Relaxed structures: Pd(001) on C-ended WC(0001) (tungsten carbide structure)

The metal film is strained to fit the substrate, and the learned potential PET-MAD placed it. DFT then relaxed the substrate's upper half and the film's two nearest planes, with the rest of the film rigid.

The substrate's slab alone (36 C and 36 W atoms), relaxed in r2SCAN+rVV10:
72
Lattice="-8.7201 0 0 2.9067 -10.0691 0 0 0 25.6922" pbc="T T F"
W -4.36 -7.552 5.5
W -1.453 -7.552 5.5
W 1.453 -7.552 5.5
W -5.814 -5.035 5.5
W -2.907 -5.035 5.5
W 0 -5.035 5.5
W -7.267 -2.518 5.5
W -4.36 -2.518 5.5
W -1.454 -2.518 5.5
W -5.814 -0.001 5.5
W -2.907 -0.001 5.5
W 0 -0.001 5.5
C -5.814 -8.391 6.859
C -2.907 -8.391 6.859
C 0 -8.391 6.859
C -4.36 -5.874 6.859
C -1.454 -5.874 6.859
C 1.453 -5.874 6.859
C -5.814 -3.357 6.859
C -2.907 -3.357 6.859
C 0 -3.357 6.859
C -7.267 -0.839 6.859
C -4.36 -0.839 6.859
C -1.454 -0.839 6.859
W -4.36 -7.552 8.296
W -1.453 -7.552 8.296
W 1.453 -7.552 8.296
W -5.813 -5.035 8.296
W -2.907 -5.035 8.296
W 0 -5.035 8.296
W -7.267 -2.517 8.296
W -4.36 -2.517 8.296
W -1.453 -2.517 8.296
W -5.813 0 8.296
W -2.907 0 8.296
W 0 0 8.296
C -5.813 -8.392 9.667
C -2.907 -8.392 9.667
C 0 -8.392 9.667
C -4.36 -5.875 9.667
C -1.453 -5.875 9.667
C 1.454 -5.875 9.667
C -5.813 -3.357 9.667
C -2.906 -3.357 9.667
C 0 -3.357 9.667
C -7.266 -0.84 9.667
C -4.36 -0.84 9.667
C -1.453 -0.84 9.667
W -4.362 -7.551 11.188
W -1.455 -7.551 11.188
W 1.452 -7.551 11.188
W -5.815 -5.034 11.188
W -2.908 -5.034 11.188
W -0.002 -5.034 11.188
W -7.268 -2.517 11.188
W -4.362 -2.517 11.188
W -1.455 -2.517 11.188
W -5.815 0.001 11.188
W -2.908 0.001 11.188
W -0.002 0.001 11.188
C -5.817 -8.387 12.274
C -2.91 -8.387 12.274
C -0.003 -8.387 12.274
C -4.364 -5.87 12.274
C -1.457 -5.87 12.274
C 1.45 -5.87 12.274
C -5.817 -3.352 12.274
C -2.91 -3.352 12.274
C -0.003 -3.352 12.274
C -7.27 -0.835 12.274
C -4.364 -0.835 12.274
C -1.457 -0.835 12.274

The strained film alone (48 Pd atoms), relaxed in r2SCAN+rVV10:
48
Lattice="-8.7201 0 0 2.9067 -10.0691 0 0 0 25.6922" pbc="T T F"
Pd -1.486 -9.878 14.518
Pd 1.178 -9.039 14.518
Pd -4.878 -8.2 14.518
Pd -2.213 -7.36 14.518
Pd 0.451 -6.521 14.518
Pd -5.604 -5.682 14.518
Pd -2.94 -4.843 14.518
Pd -0.275 -4.004 14.518
Pd -6.331 -3.165 14.518
Pd -3.666 -2.326 14.518
Pd -1.002 -1.487 14.518
Pd -7.058 -0.648 14.518
Pd -5.846 -9.877 16.49
Pd -3.182 -9.038 16.49
Pd -0.517 -8.199 16.49
Pd -6.573 -7.36 16.49
Pd -3.908 -6.521 16.49
Pd -1.244 -5.682 16.49
Pd -7.299 -4.843 16.49
Pd -4.635 -4.004 16.49
Pd -1.97 -3.165 16.49
Pd -8.026 -2.325 16.49
Pd -5.362 -1.486 16.49
Pd -2.697 -0.647 16.49
Pd -1.485 -9.876 18.474
Pd 1.18 -9.037 18.474
Pd -4.876 -8.198 18.474
Pd -2.211 -7.359 18.474
Pd 0.453 -6.52 18.474
Pd -5.603 -5.681 18.474
Pd -2.938 -4.842 18.474
Pd -0.274 -4.003 18.474
Pd -6.329 -3.163 18.474
Pd -3.665 -2.324 18.474
Pd -1 -1.485 18.474
Pd -7.056 -0.646 18.474
Pd -5.845 -9.876 20.42
Pd -3.18 -9.037 20.42
Pd -0.516 -8.198 20.42
Pd -6.571 -7.359 20.42
Pd -3.907 -6.52 20.42
Pd -1.242 -5.681 20.42
Pd -7.298 -4.842 20.42
Pd -4.634 -4.003 20.42
Pd -1.969 -3.163 20.42
Pd -8.025 -2.324 20.42
Pd -5.36 -1.485 20.42
Pd -2.696 -0.646 20.42
